Relaxed structures: CoTa on amorphous HfO2

The learned potential PET-MAD made the oxide and the electrode by melting and quenching. DFT then relaxed the atoms toward forces of 0.1 eV/Å.

A periodic stack of oxide and electrode (Co42Hf42O84Ta41), relaxed in r2SCAN:
209
Lattice="10.5 0 0 0 10.5 0 0 0 25.8148" pbc="T T T"
Hf 3.721 5.372 0.171
O 8.666 2.743 0.414
Hf 5.367 10.402 0.408
O 1.09 1.863 0.873
O 6.807 8.893 0.909
Hf 6.72 6.73 1.05
O 10.468 7.536 1.054
O 8.933 0.363 1.448
O 0.499 4.429 1.537
O 3.122 3.874 1.646
O 5.347 5.375 1.622
O 2.97 6.547 1.639
O 1.817 9.569 1.654
O 4.54 9.319 1.972
Hf 10.309 9.434 1.964
O 6.011 1.079 2.191
O 8.342 6.112 2.278
Hf 10.343 6.059 2.412
Hf 8.191 1.945 2.607
Hf 1.555 2.841 2.621
Hf 2.986 8.298 2.77
O 6.393 7.403 3.007
Hf 6.613 9.396 3.009
O 9.978 2.666 3.142
Hf 3.978 5.018 3.113
O 8.797 8.596 3.119
O 2.72 1.306 3.331
O 1.074 7.314 3.46
Hf 4.691 1.492 3.829
O 0.154 10.412 3.772
O 7.89 0.431 3.856
O 5.064 3.501 3.896
O 2.245 4.223 4.032
O 3.975 6.809 4.089
O 7.695 3.164 4.184
O 9.633 5.369 4.274
Hf 7.922 6.814 4.292
O 5.189 10.111 4.353
O 2.445 9.088 4.657
Hf 9.124 9.674 5.008
Hf 1.724 0.498 5.124
Hf 9.574 3.582 5.083
O 7.226 8.697 5.077
O 0.761 2.329 5.279
O 6.441 5.797 5.327
O 9.585 7.685 5.398
Hf 1.141 7.655 5.508
O 5.739 1.649 5.67
O 3.243 1.872 5.698
Hf 6.272 3.657 5.711
O 2.343 6.077 5.989
Hf 2.186 3.833 6.089
Hf 4.529 6.594 6.055
O 0.387 9.741 6.175
Hf 6.137 10.132 6.234
O 4.334 4.441 6.29
O 4.976 8.479 6.543
O 8.166 0.215 6.566
O 8.156 3.838 6.569
O 0.313 4.36 6.659
Ta 3.995 1.474 7.53
Co 2.543 6.878 7.804
Ta 3.773 8.995 8.125
Ta 0.599 9.508 8.146
Ta 8.092 1.079 8.358
Ta 4.326 4.229 8.39
Ta 7.842 4.107 8.55
Ta 0.236 4.569 8.642
Co 6.037 2.487 8.695
Co 2.2 0.563 8.82
Co 2.256 2.888 9.019
Co 0.739 7.225 9
Co 5.757 0.219 9.074
Co 4.45 6.444 9.142
Co 9.098 6.243 9.181
Co 6.743 6.307 9.325
Co 2.283 5.317 9.631
Co 9.328 8.449 9.664
Co 9.79 0.309 9.802
Co 5.623 8.395 9.795
Co 9.617 2.721 9.949
Co 5.911 4.391 10.396
Ta 4.146 2.036 10.512
Co 1.306 9.21 10.458
Co 3.578 10.085 10.492
Ta 7.529 9.975 10.653
Ta 2.975 7.458 10.797
Ta 7.31 2.481 11.011
Co 1.257 3.735 11.045
Ta 1.087 1.251 11.204
Co 8.398 4.864 11.169
Ta 0.18 6.159 11.239
Ta 7.734 7.229 11.417
Co 5.277 6.559 11.503
Ta 3.724 4.68 11.605
Ta 9.949 9.119 12.04
Co 8.991 1.12 12.14
Ta 5.185 9.005 12.085
Co 6.348 0.691 12.503
Co 5.325 2.873 12.566
Ta 9.808 3.537 12.603
Co 3.999 0.799 12.739
Co 2.347 2.541 12.911
Ta 2.334 9.616 12.864
Co 1.831 5.116 13.039
Co 1.158 7.491 13.032
Ta 6.681 4.791 13.095
Co 6.381 7.357 13.583
Ta 3.558 6.899 13.739
Ta 7.766 9.503 13.751
Ta 0.083 1.015 14.037
Ta 8.863 6.508 14.051
Ta 7.647 1.963 14.227
Co 5.256 1.457 14.563
Ta 4.154 3.694 14.621
Ta 4.911 9.431 14.764
Ta 1.293 3.666 14.863
Ta 10.331 8.764 14.883
Co 0.899 6.358 15.031
Co 2.238 8.919 15.162
Ta 2.723 1.054 15.266
Ta 9.171 3.916 15.519
Ta 5.541 6.193 15.599
Co 6.679 3.957 15.759
Co 9.102 0.707 15.867
Co 7.456 7.866 15.875
Co 2.808 5.318 16.033
Co 6.886 10.388 16.1
Co 3.733 7.55 16.405
Co 9.594 6.794 16.618
Co 0.786 10.12 16.924
Ta 5.128 1.309 16.977
Ta 0.392 2.047 16.957
Co 4.836 4.215 17.037
Co 3.481 9.78 16.951
Co 2.696 3.135 17.139
Ta 1.412 7.756 17.229
Ta 8.9 9.291 17.32
Ta 0.525 5.008 17.43
Ta 7.65 5.949 17.431
Ta 5.628 8.696 17.431
Ta 3.671 5.97 18.233
Ta 2.533 0.8 18.354
O 5.965 1.743 18.934
Hf 4.464 3.078 19.213
O 8.581 10.029 19.193
O 5.992 8.807 19.388
O 0.312 4.876 19.474
O 7.577 6.32 19.483
Hf 6.729 0.144 19.825
Hf 10.427 0.103 19.781
Hf 1.356 3.155 19.791
O 3.056 4.526 19.925
O 4.754 6.582 19.855
O 3.067 1.785 20.236
O 10.201 2.014 20.285
Hf 9.381 5.907 20.437
O 1.833 9.939 20.354
O 10.112 8.02 20.607
O 5.563 4.051 20.745
Hf 6.425 7.45 20.832
O 8.712 4.043 21.224
O 7.524 1.36 21.304
Hf 1.565 8.015 21.272
O 5.193 0.24 21.396
Hf 4.135 5.401 21.44
O 7.234 9.234 21.627
Hf 3.264 0.252 21.659
Hf 7.005 3.249 21.778
O 2.347 6.261 21.797
O 9.972 0.085 21.879
O 1.125 3.256 21.972
O 8.078 6.823 22.013
O 10.394 5.879 22.241
O 3.262 8.81 22.182
Hf 9.91 2.172 22.34
O 5.182 6.919 22.422
Hf 9.143 8.718 22.506
O 3.525 4.144 22.879
O 0.708 8.44 22.995
Hf 6.603 0.369 23.062
O 5.564 2.222 23.203
Hf 1.464 4.912 23.172
O 7.085 4.511 23.328
O 2.688 1.024 23.408
O 8.106 2.067 23.55
O 9.872 3.839 23.75
Hf 8.832 5.691 23.708
Hf 4.097 7.963 23.943
O 8.225 9.948 23.888
Hf 3.819 2.613 24.192
O 5.267 9.648 24.222
O 9.227 7.596 24.252
O 0.136 1.528 24.377
O 2.642 6.441 24.462
O 2.135 3.73 24.896
O 0.267 5.663 24.879
O 2.528 8.964 24.935
Hf 7.003 3.388 24.992
Hf 0.731 7.703 24.974
Hf 8.928 0.713 25.265
O 6.756 1.125 25.348
Hf 1.817 0.331 25.397
O 5.037 3.766 25.357
O 5.088 6.89 25.387
Hf 0.184 3.449 25.601
O 7.717 5.322 25.551
O 0.004 9.753 25.584
O 3.734 1.085 25.759

A periodic stack of oxide and electrode (Co42Hf42O84Ta41), relaxed in r2SCAN:
209
Lattice="10.5 0 0 0 10.5 0 0 0 25.5432" pbc="T T T"
Hf 7.922 6.947 0.024
O 6.746 8.891 0.24
O 9.511 8.25 0.315
Hf 7.339 0.301 0.515
Hf 5.248 3.138 0.509
O 4.287 1.316 0.778
Hf 2.579 7.337 1.006
O 3.863 8.987 0.994
O 7.037 2.186 1.083
O 1.15 5.685 1.083
O 9.19 0.302 1.276
O 1.721 0.867 1.405
Hf 10.472 1.906 1.514
O 3.577 3.707 1.55
O 6.934 6.798 1.826
Hf 5.547 8.348 1.869
O 4.211 6.637 2.025
O 9.331 3.542 2.148
O 5.911 4.107 2.292
O 1.472 8.375 2.275
Hf 10.044 8.852 2.255
O 6.393 10.235 2.253
Hf 3.096 1.876 2.39
O 9.519 6.65 2.63
Hf 0.153 5.015 2.783
O 1.153 2.963 2.91
Hf 7.456 3.058 3.067
Hf 4.233 4.941 3.118
O 8.38 8.765 3.336
O 3.515 0.311 3.625
O 2.233 5.317 3.645
O 0.208 10.39 3.552
Hf 7.725 6.782 3.698
O 8.591 1.494 3.969
O 6.035 8.164 3.96
O 6.085 1.79 4.073
O 7.965 4.708 4.117
Hf 7.248 10.405 4.119
O 3.553 2.999 4.157
O 3.196 7.995 4.46
Hf 1.908 9.666 4.486
O 5.228 5.6 4.72
O 0.629 7.929 4.686
O 0.199 5.032 4.85
Hf 1.63 3.393 5
O 1.588 1.392 5.112
Hf 4.47 1.276 5.282
Hf 2.024 6.565 5.341
Hf 10.055 0.936 5.396
O 8.561 6.765 5.571
Hf 4.868 8.387 5.643
O 8.649 9.856 5.582
O 5.869 10.248 5.599
O 10.059 2.948 6.015
O 3.386 9.928 6.071
Hf 8.881 4.8 6.169
O 2.6 4.653 6.295
Hf 9.784 8.188 6.352
O 0.672 9.845 6.352
O 4.729 2.88 6.496
Hf 5.179 4.849 6.625
O 7.07 4.068 6.7
O 3.782 6.886 6.652
O 0.932 6.98 7.005
Co 8.341 10.216 7.483
Co 5.878 0.001 7.738
Co 6.638 8.182 7.94
Ta 10.317 2.809 8.087
Ta 3.334 10.127 8.098
Ta 2.302 4.208 8.282
Ta 0.111 10.41 8.326
Ta 4.459 2.297 8.416
Ta 4.391 7.174 8.535
Ta 7.426 3.483 8.732
Co 2.127 1.556 8.773
Co 9.188 5.184 8.808
Co 8.966 8.077 8.856
Ta 0.776 7.119 8.969
Co 4.712 4.825 9.144
Co 8.701 1.325 9.188
Ta 7.067 6.306 9.521
Co 7.531 9.786 9.597
Co 5.192 9.327 9.697
Co 2.77 8.404 9.815
Co 6.101 1.219 9.865
Co 0.715 4.814 9.908
Co 2.858 5.96 10.092
Co 1.307 9.912 10.355
Co 9.412 3.333 10.459
Co 2.862 3.377 10.535
Ta 0.769 1.81 10.808
Ta 3.715 0.575 10.885
Co 9.512 6.613 10.89
Ta 5.352 3.409 10.964
Ta 9.497 9.218 11.092
Ta 8.026 1.564 11.508
Co 5.614 5.939 11.692
Ta 8.077 4.654 11.832
Co 7.337 7.5 11.785
Ta 4.229 8.084 11.765
Ta 1.164 7.302 11.911
Ta 6.446 9.827 11.913
Ta 0.49 4.509 12.366
Ta 3.215 5.378 12.376
Co 5.591 1.606 12.501
Ta 2.85 2.433 12.862
Ta 1.494 10.186 12.851
Co 5.205 4.113 13.264
Ta 10.184 2.052 13.469
Ta 9.075 6.966 13.505
Ta 4.195 10.315 13.699
Ta 8.755 10.085 13.825
Co 7.081 5.546 13.876
Ta 7.308 2.819 14.112
Co 4.968 6.496 14.06
Co 6.8 8.376 14.066
Ta 2.854 7.752 14.232
Co 0.447 8.487 14.235
Co 9.322 4.433 14.386
Co 6.398 0.386 14.607
Co 4.778 2.28 14.718
Ta 0.849 5.891 14.762
Co 2.357 1.207 14.914
Co 1.052 3.314 15.035
Ta 3.203 4.266 15.031
Co 5.625 4.549 15.549
Co 8.496 1.274 15.748
Co 5.083 8.648 15.737
Ta 0.284 0.146 15.811
Co 9.085 8.189 15.762
Co 2.551 9.505 15.884
Ta 6.885 6.795 16.037
Co 7.845 4.412 16.332
Ta 4.626 0.555 16.486
Co 6.522 2.294 16.498
Ta 3.768 6.508 16.608
Ta 7.446 9.717 16.556
Ta 9.855 2.999 16.727
Co 9.606 5.851 16.724
Ta 0.868 7.772 16.86
Co 4.217 3.093 17
Ta 2.033 2.13 17.171
Ta 1.648 4.934 17.571
Ta 5.834 4.475 17.954
Co 8.357 7.412 18.008
Ta 3.477 8.889 18.051
Co 1.21 9.818 18.111
O 7.486 10.061 18.534
O 4.685 0.002 18.668
O 9.26 2.776 18.691
Hf 7.626 1.534 19.004
O 2.27 1.797 19.204
Hf 9.207 4.883 19.165
Hf 4.279 1.855 19.309
O 6.182 2.922 19.512
O 1.889 5.132 19.52
O 5.079 5.322 19.68
Hf 3.457 6.416 19.723
O 7.508 7.67 19.724
O 0.426 10.296 19.782
O 4.358 8.276 19.856
Hf 0.331 1.895 20
Hf 6.195 9.185 19.95
O 7.606 5.012 20.275
O 9.995 6.551 20.265
O 10.448 3.882 20.537
O 6.494 0.576 20.716
O 8.904 1.382 20.689
Hf 0.59 8.541 20.656
O 4.25 2.489 21.225
Hf 5.803 4.151 21.171
O 2.07 7.029 21.277
Hf 0.646 5.426 21.561
Hf 8.068 6.947 21.567
O 1.233 1.888 21.832
O 9.505 8.403 21.808
O 6.638 8.645 21.87
O 4.039 4.795 22.12
Hf 7.734 1.084 22.358
O 6.804 2.905 22.452
O 9.253 5.346 22.458
O 1.321 9.191 22.451
O 6.616 5.545 22.556
Hf 3.048 2.964 22.746
O 4.544 7.309 22.776
O 1.405 4.184 23.114
O 9.365 0.092 23.179
Hf 2.673 7.816 23.247
O 9.005 2.526 23.5
O 0.668 6.735 23.527
Hf 0.326 1.572 23.635
Hf 7.981 4.237 23.581
O 8.153 7.723 23.721
Hf 5.857 8.702 23.737
Hf 10.175 8.816 23.832
Hf 4.857 5.542 23.887
O 3.96 9.493 23.867
O 6.739 0.256 24.038
O 2.505 1.515 24.031
O 4.184 3.571 24.347
O 3.045 6.231 24.712
O 0.628 0.023 24.844
Hf 0.618 5.101 24.789
O 5.888 6.972 24.891
O 6.478 4.46 24.966
O 1.817 8.495 25.02
O 9.125 5.301 25.115
Hf 2.729 10.442 25.282
O 0.362 2.927 25.379

A periodic stack of oxide and electrode (Co42Hf42O84Ta41), relaxed in r2SCAN:
209
Lattice="10.5 0 0 0 10.5 0 0 0 25.4675" pbc="T T T"
Hf 2.472 10.092 0
O 0.589 0.582 0.111
O 5.811 0.612 0.431
Hf 0.61 4.419 0.395
O 9.238 5.45 0.811
Hf 6.493 9.31 0.914
O 6.648 5.192 1.089
O 7.697 2.276 1.231
O 1.339 6.134 1.421
O 4.55 2.637 1.535
O 9.988 3.111 1.452
O 4.022 6.212 1.507
O 7.467 7.593 1.52
O 2.395 8.577 1.455
Hf 9.715 1.03 1.61
O 2.258 3.65 1.639
O 3.249 0.384 1.743
Hf 8.205 4.138 2.122
Hf 0.497 7.88 2.182
O 5.09 8.593 2.183
O 9.79 9.47 2.171
Hf 6.008 1.529 2.339
Hf 5.826 6.642 2.496
O 7.237 10.299 2.533
O 0.908 1.17 2.616
Hf 2.872 2.017 2.995
Hf 2.858 5.284 2.972
Hf 3.441 9.395 3.188
O 6.851 5.2 3.57
O 6.947 2.775 3.67
O 3.924 3.716 3.728
O 9.381 4.722 3.664
O 9.71 7.397 3.724
O 1.826 8.157 3.68
O 4.771 0.948 3.821
O 9.158 1.039 3.768
Hf 8.437 9.3 3.892
O 4.444 6.243 4.063
O 7.152 7.74 4.215
O 2.458 0.275 4.326
O 1.451 2.818 4.422
O 1.414 5.595 4.359
Hf 0.565 0.848 4.65
Hf 5.51 4.102 4.939
Hf 8.208 6.097 4.891
O 4.539 8.977 4.948
O 10.257 9.445 5.107
Hf 0.213 4.162 5.244
O 7.203 0.016 5.27
Hf 8.055 2.011 5.339
Hf 0.81 7.556 5.354
O 8.479 4.061 5.795
Hf 5.186 0.223 5.876
O 10.079 2.103 5.974
O 6.361 5.731 6.04
Hf 4.63 7.183 6.022
O 6.086 2.439 6.13
O 9.873 6.341 6.154
O 2.595 7.123 6.235
O 4.091 4.524 6.259
O 3.517 1.506 6.541
O 1.239 4.172 7.032
Co 0.282 9.535 7.068
Co 7.746 0.101 7.261
Hf 3.092 3.363 7.473
Ta 2.494 0.143 7.601
Co 8.454 3.929 7.675
Co 6.877 8.421 7.702
Ta 9.964 1.177 7.855
Ta 9.368 7.532 7.944
Ta 6.743 5.66 8.098
Co 4.5 8.934 8.142
Ta 6.787 2.233 8.18
Ta 2.42 7.682 8.175
Ta 0.139 4.01 8.721
Co 4.699 6.616 8.71
Co 5.742 0.09 8.92
Co 1.559 1.5 9.255
Co 8.934 5.684 9.386
Co 4.192 1.702 9.511
Ta 0.656 9.466 9.696
Ta 8.118 10.138 9.669
Ta 5.033 3.982 9.812
Co 2.964 5.601 9.835
Co 3.177 10.046 9.918
Ta 6.355 7.959 10.033
Co 7.877 3.657 10.085
Ta 0.743 6.487 10.192
Co 9.242 7.951 10.422
Ta 9.81 1.687 10.656
Ta 1.961 3.431 10.657
Co 6.682 1.844 10.928
Co 5.147 6.09 11.054
Co 7.657 6.133 11.188
Ta 3.329 7.878 11.182
Ta 9.835 4.439 11.647
Ta 5.258 10.098 11.571
Co 9.876 9.855 11.745
Ta 4.249 2.134 11.93
Co 3.75 4.458 12.017
Co 7.67 8.825 11.985
Ta 1.997 0.215 12.057
Co 1.038 8.182 12.222
Ta 6.456 4.297 12.355
Ta 7.964 0.53 12.799
Ta 1.695 5.673 12.769
Co 8.413 2.938 12.852
Co 10.412 1.422 13.007
Ta 9.276 7.004 12.972
Ta 6.178 7.383 13.046
Co 4.059 6.372 13.351
Co 6.02 1.826 13.588
Ta 1.75 2.767 13.623
Co 5.9 9.816 13.88
Ta 10.408 9.477 14.126
Co 3.768 1.007 14.185
Ta 3.298 8.98 14.198
Ta 4.329 3.724 14.357
Co 7.912 8.69 14.547
Ta 9.888 4.631 14.559
Co 0.797 7.037 14.571
Co 1.315 0.691 15.137
Ta 7.171 3.531 15.061
Co 1.824 4.66 15.237
Co 5.525 5.614 15.21
Ta 9.531 1.958 15.255
Co 3.034 6.63 15.338
Co 5.488 7.943 15.319
Co 7.437 0.585 15.397
Ta 7.89 6.426 15.714
Co 5.151 10.191 16.037
Co 3.014 2.526 16.062
Co 1.645 8.715 16.081
Co 5.35 1.965 16.16
Co 9.672 8.089 16.272
Ta 3.027 0.205 16.841
Ta 7.136 8.943 16.917
Ta 9.964 10.25 16.867
Ta 3.717 4.78 16.969
Ta 0.675 6.139 16.971
Ta 0.967 3.06 17.067
Co 6.478 4.429 17.165
Ta 3.781 7.876 17.234
Ta 8.995 4.22 17.312
Ta 7.378 1.917 17.434
Co 6.003 6.792 17.474
Hf 4.499 2.186 18.723
O 0.113 10.291 18.707
O 3.309 0.453 18.863
O 4.14 4.127 18.899
O 0.622 6.467 18.986
O 0.965 2.613 19.144
O 6.171 6.144 19.217
O 3.33 8.009 19.186
O 6.554 2.207 19.308
O 9.102 4.289 19.371
Hf 0.095 8.336 19.552
O 8.685 8.485 19.674
Hf 0.657 4.588 19.754
Hf 7.098 4.393 19.947
Hf 4.056 6.015 19.869
O 6.217 9.87 20.105
Hf 4.244 9.615 20.219
Hf 0.357 0.999 20.289
Hf 6.988 7.733 20.286
O 8.964 1.127 20.747
O 2.42 5.211 20.824
O 4.584 1.382 20.908
O 1.188 9.586 20.874
O 4.895 7.622 21.046
Hf 6.985 1.167 21.088
O 5.308 4.874 21.092
O 7.941 5.99 21.06
O 10.433 7.393 21.601
O 7.019 3.112 21.727
O 0.132 4.506 21.741
O 1.408 1.781 21.901
O 6.998 8.387 22.222
O 4.04 9.759 22.213
Hf 3.303 1.284 22.556
Hf 9.344 5.894 22.568
Hf 1.049 8.589 22.843
Hf 5.811 4.431 22.945
Hf 1.975 4.888 22.874
O 6.979 0.493 23.028
O 3.631 3.438 22.984
O 9.954 10.017 23.019
O 2.417 6.957 23.108
Hf 5.084 8.066 23.104
O 1.935 10.389 23.44
Hf 8.211 9.278 23.6
O 7.668 5.159 23.654
O 5.056 6.164 23.653
Hf 0.272 1.394 23.762
O 0.294 5.38 24.047
O 9.055 7.445 23.99
O 9.043 2.171 24.182
O 1.388 2.995 24.454
O 5.701 3.099 24.512
O 3.55 1.273 24.593
O 6.582 8.214 24.64
Hf 7.172 1.677 24.736
O 3.935 8.647 24.788
O 2.743 5.025 24.886
O 1.183 8.346 24.911
Hf 3.654 3.153 25.271
Hf 7.74 6.383 25.311
Hf 2.79 7.021 25.366
O 8.203 10.298 25.373

A periodic stack of oxide and electrode (Co42Hf42O84Ta41), relaxed in r2SCAN:
209
Lattice="10.5 0 0 0 10.5 0 0 0 25.3484" pbc="T T T"
O 8.956 8.524 0.003
O 4.593 0.435 0.314
O 1.192 1.79 0.375
Hf 2.921 7.484 0.361
Hf 3.196 1.971 0.571
Hf 7.241 7.428 0.711
O 8.655 3.051 0.982
O 8.938 6.284 1.081
O 7.145 10.424 1.113
O 3.869 5.933 1.328
O 1.22 6.608 1.254
O 5.185 2.933 1.476
O 6.518 5.475 1.556
O 0.616 9.865 1.573
Hf 7.06 1.972 1.739
O 5.58 8 1.787
O 3.048 8.941 1.753
O 2.788 3.549 1.892
Hf 9.103 9.8 1.988
Hf 4.914 9.923 2.046
Hf 8.714 4.684 2.236
O 3.149 0.976 2.515
O 0.164 4.143 2.588
Hf 1.987 5.294 2.595
O 8.081 8.218 2.682
O 8.627 0.984 2.944
Hf 5.275 6.179 3.031
O 5.807 1.134 3.15
O 7.514 3.293 3.172
Hf 4.198 2.766 3.344
Hf 1.626 10.223 3.292
O 7.827 5.767 3.738
O 3.37 6.461 3.885
O 10.148 9.586 3.901
O 5.328 4.392 4.029
O 4.651 9.657 4.029
O 0.701 1.409 4.112
O 2.654 3.817 4.31
O 0.943 5.626 4.392
Hf 0.628 3.377 4.512
O 5.804 7.362 4.591
Hf 7.819 7.634 4.613
Hf 9.063 0.616 4.903
O 2.131 9.012 4.944
O 7.587 9.728 4.974
O 4.216 1.704 5.054
Hf 7.223 4.03 5.076
O 9.331 3.868 5.201
Hf 5.804 0.47 5.288
Hf 4.084 8.295 5.355
O 7.382 1.865 5.527
Hf 2.594 5.449 5.69
O 9.524 7.523 5.689
O 7.738 5.761 6.172
Hf 0.549 8.642 6.283
O 10.382 0.082 6.437
Co 2.939 1.869 6.403
O 1.113 4.149 6.453
Hf 9.896 5.586 6.512
O 3.902 6.739 6.576
O 5.153 9.447 6.61
O 1.252 6.742 6.764
Co 5.088 3.492 7.309
Ta 7.144 2.01 7.737
Ta 0.981 0.995 7.896
Co 9.257 3.312 7.919
Ta 7.058 4.982 7.925
Ta 2.441 3.632 8.107
Ta 4.057 1.129 8.241
Co 8.828 0.09 8.327
Ta 4.306 5.685 8.255
Ta 6.29 9.709 8.365
Co 5.957 7.345 8.659
Ta 1.418 6.785 8.867
Co 8.227 7.817 8.877
Co 10.426 8.691 8.958
Co 2.212 9.64 9.141
Ta 9.361 5.368 9.557
Ta 5.205 3.214 9.849
Ta 9.534 2.034 9.947
Co 0.884 3.828 9.88
Co 6.772 1.011 10.155
Co 7.596 3.628 10.154
Co 4.48 10.285 10.15
Co 0.434 0.133 10.29
Ta 3.859 7.959 10.308
Ta 2.396 1.79 10.436
Ta 6.505 6.071 10.532
Ta 3.071 5.216 10.747
Co 6.344 8.639 10.828
Ta 8.618 9.767 10.784
Co 0.631 5.851 11.175
Co 8.962 7.347 11.2
Ta 0.748 8.39 11.396
Co 9.83 3.57 11.829
Co 2.659 9.926 11.879
Co 3.978 3.413 11.991
Ta 4.893 1.153 12.117
Co 8.331 5.153 12.182
Co 4.908 6.78 12.246
Ta 7.781 2.165 12.254
Ta 0.218 0.878 12.615
Co 7.005 10.18 12.618
Co 2.328 6.946 12.705
Co 2.576 1.677 12.834
Ta 1.479 3.865 12.752
Ta 6.121 4.402 12.898
Ta 7.384 7.436 13.084
Ta 4.791 9.005 13.051
Co 9.265 9.157 13.256
Ta 10.221 6.273 13.446
Co 3.841 5.253 13.564
Co 1.032 8.809 13.958
Co 8.478 0.799 14.072
Ta 2.775 0.046 14.525
Co 5.858 0.848 14.467
Ta 3.949 2.827 14.514
Ta 9.484 3.322 14.466
Co 7.747 5.437 14.744
Co 5.471 7.108 14.709
Co 3.151 7.723 14.738
Co 6.854 2.969 14.874
Co 7.257 9.311 14.892
Co 1.541 2.392 14.972
Ta 2.013 5.069 15.229
Co 9.207 7.676 15.251
Ta 0.083 0.284 15.467
Ta 5.345 4.84 15.743
Co 0.931 7.136 15.67
Ta 4.957 9.57 15.991
Co 9.707 5.499 16.183
Ta 8.057 1.205 16.377
Ta 7.073 7.133 16.538
Co 8.814 9.363 16.716
Ta 1.805 9.013 16.77
Ta 5.391 1.989 16.933
Ta 0.317 2.905 17.01
Ta 3.897 7.057 16.966
Ta 7.846 4.12 17.146
Ta 3.235 3.7 17.372
Ta 2.644 0.993 17.498
Co 1.083 5.234 17.477
Co 6.7 9.652 17.672
Co 5.788 5.556 18.016
O 9.233 2.055 18.091
O 0.738 8.881 18.491
Hf 10.326 0.201 18.566
O 5.531 2.022 19.005
O 3.67 7.814 18.993
Hf 7.499 1.823 19.216
O 7.75 3.881 19.188
O 1.609 5.935 19.191
Hf 10.467 7.157 19.333
O 3.29 3.976 19.433
O 3.206 0.495 19.469
O 6.019 9.541 19.587
O 8.462 7.574 19.725
O 8.629 0.102 19.93
Hf 1.108 4.041 20.01
O 5.612 5.605 19.951
Hf 3.646 6.018 19.961
Hf 7.616 5.686 20.258
Hf 4.159 2.334 20.432
Hf 4.14 9.277 20.392
O 0.535 0.551 20.549
O 9.882 5.418 20.486
Hf 7.443 8.974 20.882
O 0.705 7.878 20.955
O 10.164 3.022 21.093
O 7.419 1.816 21.245
O 2.322 2.703 21.368
O 2.169 5.396 21.517
O 3.89 7.265 21.557
Hf 9.399 1.16 21.656
O 7.001 7.134 21.714
O 4.152 0.8 21.842
Hf 1.981 0.732 21.938
O 4.981 3.387 21.902
O 2.602 9.332 21.902
O 7.769 4.573 22.046
O 5.534 9.176 22.047
Hf 9.752 4.594 22.504
Hf 1.814 7.437 22.464
O 8.432 9.89 22.462
Hf 6.721 2.922 22.796
O 10.327 6.547 22.974
O 0.303 0.627 23.118
Hf 5.507 7.235 23.101
Hf 2.766 4.333 23.17
O 8.865 2.466 23.308
O 0.949 3.524 23.494
O 4.489 5.515 23.592
Hf 4.64 10.28 23.637
O 6.361 0.935 23.676
O 2.687 0.53 24.072
O 2.055 6.033 24.186
O 3.954 8.302 24.166
O 6.421 8.76 24.447
Hf 7.805 10.181 24.356
O 1.239 8.397 24.466
O 3.757 3.317 24.604
O 9.702 4.759 24.627
O 6.58 6.263 24.567
O 6.619 3.417 24.697
Hf 10.048 2.74 24.919
Hf 0.864 10.369 24.921
Hf 10.359 6.672 24.993
O 9.424 0.591 25.328
Hf 5.333 4.688 25.338
